Relaxed crystal structures

Y5GaS4 (I4/m), relaxed in r2SCAN:
{"group": "I4/m", "cell": {"a": 8.892, "c": 5.604}, "sites": [["Y", "2a", 0, 0, 0], ["Y", "8h", 0.2006, 0.4005, 0], ["Ga", "2b", 0, 0, 0.5], ["S", "8h", 0.0993, 0.6973, 0]]}

Y3GaS2 (Immm), relaxed in r2SCAN:
{"group": "Immm", "cell": {"a": 3.896, "b": 12.308, "c": 5.684}, "sites": [["Ga", "2a", 0, 0, 0], ["S", "4g", 0, 0.3328, 0], ["Y", "2c", 0.5, 0.5, 0], ["Y", "4h", 0, 0.3288, 0.5]]}

Y5GaSiS3 (Cm), relaxed in r2SCAN:
{"group": "Im", "cell": {"a": 8.947, "b": 5.681, "c": 9.032, "beta": 89.39}, "sites": [["Y", "2a", 0, 0, 0], ["Y", "2a", 0.1998, 0, 0.3984], ["Y", "2a", 0.8033, 0, 0.6002], ["Y", "2a", 0.6023, 0, 0.1947], ["Y", "2a", 0.3988, 0, 0.8006], ["Ga", "2a", 0.5012, 0, 0.5008], ["Si", "2a", 0.1005, 0, 0.6968], ["S", "2a", 0.9042, 0, 0.3025], ["S", "2a", 0.3016, 0, 0.0982], ["S", "2a", 0.6966, 0, 0.8963]]}

Y4GaZrS4 (I4/m), relaxed in PBEsol:
{"group": "I4/m", "cell": {"a": 8.651, "c": 5.442}, "sites": [["Zr", "2a", 0, 0, 0], ["Y", "8h", 0.1948, 0.4015, 0], ["Ga", "2b", 0, 0, 0.5], ["S", "8h", 0.1004, 0.7066, 0]]}

CaY4GaS4 (I4/m), relaxed in r2SCAN:
{"group": "I4/m", "cell": {"a": 8.946, "c": 5.646}, "sites": [["Ca", "2a", 0, 0, 0], ["Y", "8h", 0.2025, 0.3984, 0], ["Ga", "2b", 0, 0, 0.5], ["S", "8h", 0.1004, 0.6921, 0]]}

Y4GaThS4 (I4/m), relaxed in PBEsol:
{"group": "I4/m", "cell": {"a": 8.819, "c": 5.598}, "sites": [["Th", "2a", 0, 0, 0], ["Y", "8h", 0.195, 0.3992, 0], ["Ga", "2b", 0, 0, 0.5], ["S", "8h", 0.1026, 0.6955, 0]]}

SrY3GaS3 (Pm-3m), relaxed in r2SCAN:
{"group": "Pm-3m", "cell": {"a": 5.752}, "sites": [["Sr", "1a", 0, 0, 0], ["Ga", "1b", 0.5, 0.5, 0.5], ["Y", "3c", 0, 0.5, 0.5], ["S", "3d", 0.5, 0, 0]]}

SrY9Ga2S8 (P2/m), relaxed in PBEsol:
{"group": "P2/m", "cell": {"a": 8.83, "b": 11.146, "c": 8.835, "beta": 90}, "sites": [["Ga", "1a", 0, 0, 0], ["Y", "1g", 0.5, 0, 0.5], ["Sr", "2m", 0.3098, 0, 0.1046], ["Y", "2m", 0.9042, 0, 0.303], ["S", "2m", 0.6095, 0, 0.2102], ["S", "2m", 0.1974, 0, 0.4085], ["Y", "2i", 0, 0.2512, 0], ["Ga", "2l", 0.5, 0.2505, 0.5], ["Y", "4o", 0.1974, 0.2512, 0.4003], ["Y", "4o", 0.6029, 0.2519, 0.1986], ["S", "4o", 0.3031, 0.2565, 0.1007], ["S", "4o", 0.901, 0.2506, 0.3022], ["Ga", "1b", 0, 0.5, 0], ["Y", "1h", 0.5, 0.5, 0.5], ["Y", "2n", 0.3027, 0.5, 0.1001], ["Y", "2n", 0.9, 0.5, 0.3028], ["S", "2n", 0.6004, 0.5, 0.1987], ["S", "2n", 0.1987, 0.5, 0.3996]]}

NaY4GaS4 (I4/m), relaxed in PBEsol:
{"group": "I4/m", "cell": {"a": 8.853, "c": 5.519}, "sites": [["Na", "2a", 0, 0, 0], ["Y", "8h", 0.1963, 0.3953, 0], ["Ga", "2b", 0, 0, 0.5], ["S", "8h", 0.1017, 0.6922, 0]]}

NaY4S5 (Immm), no spin, relaxed in r2SCAN:
{"group": "Immm", "cell": {"a": 3.912, "b": 19.69, "c": 5.53}, "sites": [["Na", "2a", 0, 0, 0], ["Y", "4g", 0, 0.2033, 0], ["Y", "4g", 0, 0.4001, 0], ["S", "2c", 0.5, 0.5, 0], ["S", "4h", 0, 0.1983, 0.5], ["S", "4h", 0, 0.3967, 0.5]]}

NaY14Ga3S12 (Cm), relaxed in r2SCAN:
{"group": "Im", "cell": {"a": 8.899, "b": 16.859, "c": 8.906, "beta": 90.08}, "sites": [["Ga", "2a", 0, 0, 0], ["Y", "2a", 0.5008, 0, 0.4977], ["Na", "2a", 0.3041, 0, 0.1029], ["Y", "2a", 0.7029, 0, 0.9019], ["Y", "2a", 0.9039, 0, 0.2993], ["Y", "2a", 0.1022, 0, 0.705], ["S", "2a", 0.6046, 0, 0.1989], ["S", "2a", 0.4057, 0, 0.7988], ["S", "2a", 0.1972, 0, 0.4071], ["S", "2a", 0.8044, 0, 0.5986], ["Ga", "4b", 0.0019, 0.3334, 0.0003], ["Y", "4b", 0.503, 0.3337, 0.5006], ["Y", "4b", 0.3011, 0.3346, 0.0998], ["Y", "4b", 0.7038, 0.3339, 0.8994], ["Y", "4b", 0.9025, 0.3344, 0.2999], ["Y", "4b", 0.1014, 0.3335, 0.7011], ["S", "4b", 0.602, 0.3332, 0.1974], ["S", "4b", 0.4029, 0.3331, 0.803], ["S", "4b", 0.1993, 0.3329, 0.4012], ["S", "4b", 0.8064, 0.3301, 0.6002]]}

Y10Ga2TeS7 (Pm), relaxed in PBEsol:
{"group": "Pm", "cell": {"a": 8.862, "b": 5.613, "c": 8.871, "beta": 90.06}, "sites": [["Ga", "1a", 0, 0, 0], ["Y", "1a", 0.5036, 0, 0.4977], ["Y", "1a", 0.305, 0, 0.0988], ["Y", "1a", 0.6982, 0, 0.8973], ["Y", "1a", 0.9025, 0, 0.3027], ["Y", "1a", 0.1005, 0, 0.698], ["S", "1a", 0.6051, 0, 0.1972], ["S", "1a", 0.4013, 0, 0.7976], ["S", "1a", 0.2007, 0, 0.4019], ["S", "1a", 0.8038, 0, 0.5991], ["Y", "1b", 0.9851, 0.5, 0.9945], ["Ga", "1b", 0.5058, 0.5, 0.4916], ["Y", "1b", 0.8041, 0.5, 0.5991], ["Y", "1b", 0.1961, 0.5, 0.4172], ["Y", "1b", 0.4074, 0.5, 0.7855], ["Y", "1b", 0.6216, 0.5, 0.1977], ["Te", "1b", 0.3018, 0.5, 0.1003], ["S", "1b", 0.6961, 0.5, 0.8937], ["S", "1b", 0.9078, 0.5, 0.3046], ["S", "1b", 0.099, 0.5, 0.7045]]}

Y15Ga3TeS11 (P1), relaxed in r2SCAN:
{"group": "P1", "cell": {"a": 6.94, "b": 10.592, "c": 10.595, "alpha": 73.53, "beta": 109.24, "gamma": 109.2}, "sites": [["Ga", "1a", 0, 0, 0], ["Ga", "1a", 0.6685, 0.3342, 0.3342], ["Ga", "1a", 0.3314, 0.6639, 0.6721], ["Te", "1a", 0.602, -0.0008, 0.2008], ["Y", "1a", 0.2481, 0.8259, 0.0228], ["Y", "1a", 0.7974, 0.4994, 0.1013], ["Y", "1a", 0.3212, 0.1756, 0.1655], ["Y", "1a", 0.8826, 0.8241, 0.2353], ["Y", "1a", 0.4058, 0.5001, 0.302], ["Y", "1a", 0.9507, 0.1767, 0.3773], ["Y", "1a", 0.4637, 0.824, 0.4471], ["Y", "1a", 0.0011, 0.5007, 0.5009], ["Y", "1a", 0.5365, 0.1681, 0.5661], ["Y", "1a", 0.0671, 0.8318, 0.6338], ["Y", "1a", 0.5996, 0.5013, 0.7002], ["Y", "1a", 0.134, 0.1665, 0.7686], ["Y", "1a", 0.6656, 0.8338, 0.8341], ["Y", "1a", 0.1998, 0.4998, 0.9012], ["Y", "1a", 0.7415, 0.1755, 0.9536], ["S", "1a", 0.5311, 0.6654, 0.0685], ["S", "1a", 0.0625, 0.3388, 0.1326], ["S", "1a", 0.1415, 0.664, 0.2654], ["S", "1a", 0.2007, -0.0006, 0.4035], ["S", "1a", 0.7342, 0.6683, 0.4673], ["S", "1a", 0.2752, 0.3341, 0.539], ["S", "1a", 0.8039, 0.001, 0.6002], ["S", "1a", 0.8683, 0.3368, 0.7307], ["S", "1a", 0.3988, 0.0031, 0.7974], ["S", "1a", 0.9277, 0.6611, 0.8659], ["S", "1a", 0.4683, 0.3349, 0.9319]]}
